Relaxed structures: I4/mcm Ta2Ni(110) on Fd-3m C(111)

1 cell of Ta2Ni(110) on 4 of C(111), with [1-11] along [10-1]; the film is strained by +4.2% and +0.0% in the plane and −1.5% along its normal. The learned potential PET-MAD placed the film on the substrate, for up to three pairs of terminations. DFT then relaxed up to 6 Å on each side of the interface, with the rest of the substrate held and the rest of the film rigid, and the same atoms of each slab alone.

The strained slab of I4/mcm Ta2Ni(110) alone (6 Ni and 12 Ta atoms), relaxed in r2SCAN+rVV10:
18
Lattice="5.0329 0 0 -2.5165 4.3586 0 0 0 24" pbc="T T F"
Ta 1.32 0.774 6.49
Ta 3.659 2.084 6.489
Ta 1.232 3.609 7.496
Ni -0.026 1.43 8.503
Ni -1.284 3.609 8.489
Ta 2.49 1.429 9.238
Ta 0.032 2.919 10.621
Ta 2.432 4.299 10.62
Ta 2.492 1.428 11.997
Ni -0.029 1.429 12.766
Ni -1.285 3.61 12.766
Ta 1.234 3.609 13.503
Ta 1.28 0.735 14.88
Ta 3.693 2.126 14.878
Ta 1.23 3.611 16.209
Ni -0.027 1.434 17.051
Ni -1.287 3.611 17.051
Ta 2.49 1.431 17.46
